Relaxed structures from a DFT study of gaseous YCl3(CO); name: carbonyltrichloroyttrium

They can include metastable forms and fragments. An ion may have rearranged or come apart. Learned potentials proposed many of the starting structures.

The neutral form of YCl3(CO) (1 C, 3 Cl, 1 O and 1 Y atoms, singlet), relaxed in ωB97X-D3(BJ):
6
pbc="F F F"
Y 0.954 -0.137 -0.36
Cl 0.828 -2.54 0.064
Cl 0.328 0.75 -2.55
Cl 1.883 1.355 1.338
C -1.478 0.213 0.558
O -2.514 0.359 0.95

The cation of YCl3(CO) (1 C, 3 Cl, 1 O and 1 Y atoms, charge +1, doublet), relaxed in ωB97X-D3(BJ):
6
pbc="F F F"
Y 0.441 -0.053 -0.403
Cl 2.002 -1.773 0.569
Cl 0.141 0.261 -2.727
Cl 2.44 0.812 0.858
C -1.999 0.299 0.65
O -3.025 0.454 1.054

The anion of YCl3(CO) (1 C, 3 Cl, 1 O and 1 Y atoms, charge -1, doublet), relaxed in ωB97X-D3(BJ):
6
pbc="F F F"
Y 0.548 0.005 -0.226
Cl 1.288 -2.387 -0.152
Cl 0.543 0.903 -2.578
Cl 1.967 1.533 1.176
C -1.628 -0.019 0.672
O -2.717 -0.034 1.108

The neutral form of YCl2(CO) (1 C, 2 Cl, 1 O and 1 Y atoms, doublet), relaxed in ωB97X-D3(BJ):
5
pbc="F F F"
Y -0.662 0.264 -0.135
Cl -1.001 1.36 -2.297
Cl -2.334 -0.083 1.617
C 1.472 -0.564 0.299
O 2.525 -0.977 0.516

The cation of YCl2(CO) (1 C, 2 Cl, 1 O and 1 Y atoms, charge +1, singlet), relaxed in ωB97X-D3(BJ):
5
pbc="F F F"
Y -0.593 1.181 0.217
Cl -0.812 1.029 -2.123
Cl -2.008 -0.227 1.467
C 1.335 -0.577 0.243
O 2.077 -1.406 0.197

The anion of YCl2(CO) (1 C, 2 Cl, 1 O and 1 Y atoms, charge -1, triplet), relaxed in ωB97X-D3(BJ):
5
pbc="F F F"
Y -0.8 -0.184 -0.337
Cl -0.947 1.479 -2.215
Cl -2.261 0.118 1.684
C 1.448 -0.616 0.276
O 2.559 -0.798 0.591
